Relaxed structures from a DFT study of the ligand transfer F* + Al(CH3)3 → CH3* + AlF(CH3)2, which hands CH3 to a top Al atom (originally bonded to 3 O and 3 F) on fluorinated α-Al2O3(0001), with 15.3 F per nm²

They can include metastable forms and reference structures, such as a clean host or a free molecule. Learned potentials proposed many of the starting structures, and made any amorphous part.

A molecule (1 Al, 3 C and 9 H atoms), relaxed in r2SCAN+rVV10:
13
pbc="F F F"
Al -0.005 -0.007 -0.008
C 0.275 -1.044 -1.639
H -0.448 -1.851 -1.776
H 0.248 -0.415 -2.533
H 1.27 -1.505 -1.632
C -1.293 -0.598 1.336
H -1.427 -1.682 1.352
H -1.04 -0.274 2.349
H -2.279 -0.172 1.116
C 1.012 1.633 0.294
H 0.38 2.44 0.677
H 1.78 1.47 1.059
H 1.526 2.005 -0.595

A slab (43 Al, 3 C, 42 F, 9 H and 42 O atoms), relaxed in r2SCAN+rVV10 with the first 28 atoms held:
139
Lattice="12.5758 0 0 -6.2879 10.891 0 0 0 22.5" pbc="T T F"
F 10.91 0.639 6
F 1.387 1.123 6
F 3.873 1.349 6
F 6.419 2.195 6
F 9.472 2.679 6
F -0.618 2.905 6
F 1.928 3.751 6
F 4.981 4.235 6
F 7.466 4.461 6
F -2.563 5.307 6
F 0.489 5.791 6
F 2.975 6.017 6
F 5.521 6.863 6
F -4.002 7.347 6
F -1.516 7.573 6
F 1.03 8.419 6
F 4.082 8.903 6
F 6.568 9.129 6
F -3.462 9.975 6
F -0.409 10.459 6
F 2.077 10.684 6
Al 5.391 1.038 6.824
Al 0.899 2.593 6.824
Al 8.984 4.149 6.824
Al 4.492 5.705 6.824
Al 0.001 7.261 6.824
Al -4.491 8.817 6.824
Al 3.594 10.373 6.824
Al 2.696 0.519 7.153
Al 10.78 2.075 7.152
Al 6.289 3.631 7.153
Al 1.798 5.186 7.153
Al -2.694 6.742 7.153
Al 5.391 8.298 7.152
Al 0.899 9.854 7.152
O 4.28 0.076 8.066
O 6.778 0.556 8.065
O 9.605 0.924 8.065
O -0.211 1.632 8.065
O 2.287 2.112 8.066
O 5.113 2.48 8.066
O 7.873 3.188 8.066
O 10.371 3.668 8.066
O 0.622 4.036 8.066
O 3.382 4.743 8.066
O 5.88 5.223 8.066
O 8.707 5.592 8.066
O -1.11 6.3 8.066
O 1.389 6.78 8.066
O 4.215 7.147 8.065
O 6.975 7.856 8.066
O -3.103 8.335 8.066
O -0.276 8.703 8.066
O 2.483 9.411 8.065
O 4.982 9.891 8.065
O -4.768 10.259 8.066
Al 0.001 0.001 8.881
Al 8.085 1.556 8.88
Al 3.594 3.112 8.882
Al -0.897 4.667 8.881
Al 7.187 6.223 8.881
Al 2.696 7.779 8.881
Al -1.796 9.336 8.881
Al 5.39 1.039 9.426
Al 0.901 2.593 9.426
Al 8.984 4.15 9.426
Al 4.491 5.704 9.425
Al 0.001 7.26 9.426
Al -4.49 8.817 9.426
Al 3.594 10.373 9.423
O 8.361 0.114 10.238
O 11.19 0.482 10.238
O 1.113 0.961 10.242
O 3.871 1.668 10.243
O 6.697 2.039 10.242
O 9.198 2.517 10.243
O -0.62 3.225 10.24
O 2.206 3.594 10.242
O 4.706 4.073 10.242
O 7.464 4.781 10.242
O -2.286 5.15 10.243
O 0.214 5.629 10.243
O 2.971 6.336 10.242
O 5.799 6.705 10.24
O 8.299 7.185 10.243
O -1.518 7.892 10.243
O 1.308 8.262 10.243
O 3.807 8.739 10.238
O 6.565 9.448 10.242
O -3.183 9.817 10.242
O -0.684 10.297 10.24
Al 2.696 0.518 11.165
Al 10.783 2.075 11.156
Al 6.289 3.631 11.164
Al 1.797 5.187 11.165
Al -2.694 6.742 11.165
Al 5.389 8.297 11.155
Al 0.899 9.856 11.155
Al 0.002 0 11.477
Al 8.085 1.558 11.477
Al 3.594 3.112 11.478
Al -0.898 4.667 11.478
Al 7.187 6.226 11.477
Al 2.695 7.779 11.477
Al -1.793 9.335 11.477
F 7.055 0.4 12.306
F 9.606 1.227 12.301
F -0.484 1.471 12.306
F 2.565 1.956 12.311
F 5.11 2.798 12.311
F 7.603 3.025 12.31
F -1.928 3.508 12.309
F 0.617 4.354 12.31
F 3.108 4.581 12.311
F 6.159 5.07 12.31
F 8.701 5.912 12.312
F -1.383 6.135 12.313
F 1.665 6.627 12.311
F 4.212 7.465 12.306
F 6.698 7.696 12.309
F -2.822 8.18 12.312
F -0.275 9.023 12.309
F 2.221 9.261 12.301
F 5.243 9.739 12.301
F -4.774 10.575 12.311
F -2.281 10.803 12.31
H 12.155 0.552 14.813
H 7.76 0.936 14.805
H 3.342 7.82 14.81
H 9.197 1.961 14.946
H 1.733 8.548 14.938
H 6.043 9.686 14.951
Al 3.559 10.362 15.245
C 8.711 1.06 15.329
C 2.753 8.582 15.328
C 5.503 10.555 15.336
H 8.452 1.268 16.375
H 2.696 8.256 16.374
H 5.811 10.675 16.382

A slab (43 Al, 3 C, 42 F, 9 H and 42 O atoms), relaxed in r2SCAN+rVV10 with the first 28 atoms held:
139
Lattice="12.5758 0 0 -6.2879 10.891 0 0 0 22.5" pbc="T T F"
F 10.91 0.639 6
F 1.387 1.123 6
F 3.873 1.349 6
F 6.419 2.195 6
F 9.472 2.679 6
F -0.618 2.905 6
F 1.928 3.751 6
F 4.981 4.235 6
F 7.466 4.461 6
F -2.563 5.307 6
F 0.489 5.791 6
F 2.975 6.017 6
F 5.521 6.863 6
F -4.002 7.347 6
F -1.516 7.573 6
F 1.03 8.419 6
F 4.082 8.903 6
F 6.568 9.129 6
F -3.462 9.975 6
F -0.409 10.459 6
F 2.077 10.684 6
Al 5.391 1.038 6.824
Al 0.899 2.593 6.824
Al 8.984 4.149 6.824
Al 4.492 5.705 6.824
Al 0.001 7.261 6.824
Al -4.491 8.817 6.824
Al 3.594 10.373 6.824
Al 2.696 0.519 7.152
Al 10.78 2.075 7.153
Al 6.289 3.631 7.152
Al 1.797 5.187 7.153
Al -2.694 6.742 7.153
Al 5.39 8.298 7.153
Al 0.899 9.854 7.153
O 4.28 0.076 8.065
O 6.778 0.556 8.066
O 9.605 0.924 8.066
O -0.211 1.632 8.067
O 2.286 2.111 8.066
O 5.114 2.48 8.064
O 7.873 3.188 8.066
O 10.371 3.668 8.066
O 0.622 4.035 8.066
O 3.382 4.744 8.065
O 5.88 5.224 8.065
O 8.706 5.591 8.065
O -1.11 6.3 8.066
O 1.388 6.78 8.066
O 4.215 7.147 8.066
O 6.974 7.856 8.066
O -3.103 8.336 8.066
O -0.276 8.703 8.065
O 2.483 9.412 8.065
O 4.982 9.891 8.066
O -4.768 10.259 8.066
Al 0 -0.001 8.88
Al 8.086 1.556 8.882
Al 3.594 3.112 8.88
Al -0.898 4.668 8.882
Al 7.187 6.223 8.882
Al 2.695 7.779 8.882
Al -1.795 9.335 8.881
Al 5.393 1.038 9.424
Al 0.899 2.594 9.426
Al 8.983 4.149 9.426
Al 4.491 5.705 9.426
Al 0.001 7.261 9.426
Al -4.491 8.815 9.424
Al 3.593 10.372 9.426
O 8.361 0.113 10.242
O 11.189 0.484 10.24
O 1.112 0.958 10.247
O 3.873 1.671 10.235
O 6.698 2.039 10.242
O 9.197 2.517 10.242
O -0.621 3.224 10.243
O 2.206 3.595 10.239
O 4.706 4.074 10.241
O 7.463 4.78 10.242
O -2.286 5.149 10.241
O 0.213 5.629 10.242
O 2.971 6.336 10.241
O 5.799 6.706 10.241
O 8.298 7.183 10.239
O -1.52 7.894 10.24
O 1.306 8.262 10.242
O 3.806 8.739 10.239
O 6.569 9.449 10.246
O -3.188 9.819 10.243
O -0.686 10.297 10.242
Al 2.7 0.524 11.148
Al 10.779 2.076 11.164
Al 6.289 3.63 11.164
Al 1.796 5.187 11.164
Al -2.695 6.742 11.16
Al 5.388 8.296 11.161
Al 0.898 9.854 11.165
Al 12.569 0 11.476
Al 8.085 1.556 11.478
Al 3.595 3.116 11.475
Al -0.898 4.67 11.478
Al 7.186 6.224 11.477
Al 2.695 7.779 11.478
Al -1.796 9.335 11.478
F 7.055 0.401 12.31
F 9.6 1.243 12.311
F -0.485 1.467 12.314
F 2.559 1.955 12.29
F 5.106 2.796 12.31
F 7.598 3.024 12.311
F -1.927 3.513 12.311
F 0.616 4.353 12.31
F 3.107 4.581 12.31
F 6.157 5.069 12.31
F 8.701 5.911 12.31
F -1.385 6.139 12.309
F 1.665 6.624 12.31
F 4.211 7.463 12.308
F 6.702 7.695 12.31
F -2.835 8.181 12.299
F -0.283 9.023 12.312
F 2.209 9.248 12.31
F 5.246 9.736 12.295
F -4.778 10.587 12.342
F -2.287 10.81 12.304
H 1.275 2.226 14.639
H 6.118 8.915 14.767
H -2.085 9.846 14.846
H -3.167 8.442 14.856
H 5.447 10.547 14.875
H 2.989 2.011 15.018
Al -4.541 10.626 15.14
C 1.98 1.672 15.265
C -2.999 9.433 15.284
C 6.229 9.885 15.257
H 1.785 1.988 16.297
H -2.779 9.276 16.347
H 5.995 9.721 16.317

A slab (42 Al, 1 C, 41 F, 3 H and 42 O atoms), relaxed in r2SCAN+rVV10 with the first 28 atoms held:
129
Lattice="12.5758 0 0 -6.2879 10.891 0 0 0 22.5" pbc="T T F"
F 10.91 0.639 6
F 1.387 1.123 6
F 3.873 1.349 6
F 6.419 2.195 6
F 9.472 2.679 6
F -0.618 2.905 6
F 1.928 3.751 6
F 4.981 4.235 6
F 7.466 4.461 6
F -2.563 5.307 6
F 0.489 5.791 6
F 2.975 6.017 6
F 5.521 6.863 6
F -4.002 7.347 6
F -1.516 7.573 6
F 1.03 8.419 6
F 4.082 8.903 6
F 6.568 9.129 6
F -3.462 9.975 6
F -0.409 10.459 6
F 2.077 10.684 6
Al 5.391 1.038 6.824
Al 0.899 2.593 6.824
Al 8.984 4.149 6.824
Al 4.492 5.705 6.824
Al 0.001 7.261 6.824
Al -4.491 8.817 6.824
Al 3.594 10.373 6.824
Al 6.285 3.63 7.148
Al 1.801 5.182 7.148
Al -2.69 6.743 7.146
Al 0.895 9.856 7.145
Al 2.674 0.513 7.166
Al 10.8 2.057 7.16
Al 5.396 8.324 7.162
O 9.571 0.936 8.043
O 2.309 2.132 8.041
O 6.987 7.823 8.038
O 4.278 0.077 8.073
O 6.766 0.555 8.065
O -0.2 1.632 8.081
O 5.119 2.484 8.07
O 7.863 3.198 8.065
O 10.369 3.666 8.072
O 0.632 4.046 8.06
O 3.39 4.753 8.07
O 5.88 5.226 8.077
O 8.717 5.587 8.073
O -1.111 6.293 8.075
O 1.387 6.777 8.069
O 4.223 7.152 8.083
O -3.092 8.32 8.07
O -0.28 8.697 8.071
O 2.464 9.413 8.056
O 4.972 9.898 8.088
O -4.763 10.245 8.086
Al 8.06 1.56 8.864
Al 3.597 3.114 8.878
Al -0.882 4.653 8.868
Al 7.195 6.224 8.856
Al 2.686 7.79 8.862
Al -1.798 9.336 8.876
Al 0.016 0.001 9.133
Al 5.376 1.035 9.43
Al 0.928 2.563 9.403
Al 8.979 4.157 9.407
Al 4.498 5.706 9.429
Al -0.001 7.25 9.429
Al -4.486 8.812 9.399
Al 3.587 10.412 9.386
O 8.342 0.117 10.233
O 11.13 0.497 10.206
O 1.163 1.004 10.218
O 9.166 2.531 10.222
O -0.603 3.206 10.218
O 2.219 3.603 10.236
O 7.459 4.779 10.242
O 2.983 6.343 10.25
O 3.756 8.772 10.216
O 6.595 9.351 10.191
O -0.684 10.29 10.245
O 3.87 1.668 10.251
O 6.688 2.035 10.252
O 4.715 4.081 10.255
O -2.284 5.109 10.277
O 0.218 5.617 10.256
O 5.812 6.731 10.288
O 8.317 7.169 10.257
O -1.513 7.873 10.268
O 1.299 8.25 10.253
O -3.184 9.796 10.254
Al 10.749 2.023 10.968
Al 5.341 8.411 10.967
Al 2.601 0.506 11.128
Al 6.284 3.623 11.166
Al 1.817 5.177 11.156
Al -2.669 6.718 11.169
Al 0.9 9.85 11.156
Al 7.209 6.21 11.441
Al 8.096 1.544 11.47
Al 3.585 3.08 11.474
Al -0.872 4.61 11.471
Al 2.702 7.773 11.469
Al -1.8 9.348 11.47
F 4.282 7.514 12.248
F 7.086 0.394 12.33
F 9.662 1.226 12.257
F 2.542 1.93 12.323
F 5.108 2.81 12.328
F 7.613 3.017 12.313
F -1.721 3.293 12.32
F 0.648 4.339 12.315
F 3.118 4.557 12.318
F 6.186 5.097 12.33
F 8.7 5.907 12.329
F -1.395 6.055 12.344
F 1.707 6.613 12.331
F -2.813 8.17 12.341
F -0.287 9.036 12.322
F 2.22 9.235 12.317
F -2.303 10.809 12.3
F 5.362 9.654 12.431
F -4.692 10.434 12.443
F 6.882 7.752 12.465
Al 6.844 9.372 13.275
C 6.956 9.283 15.176
H -4.709 8.77 15.493
H 6.108 8.739 15.597
H -5.606 10.276 15.627
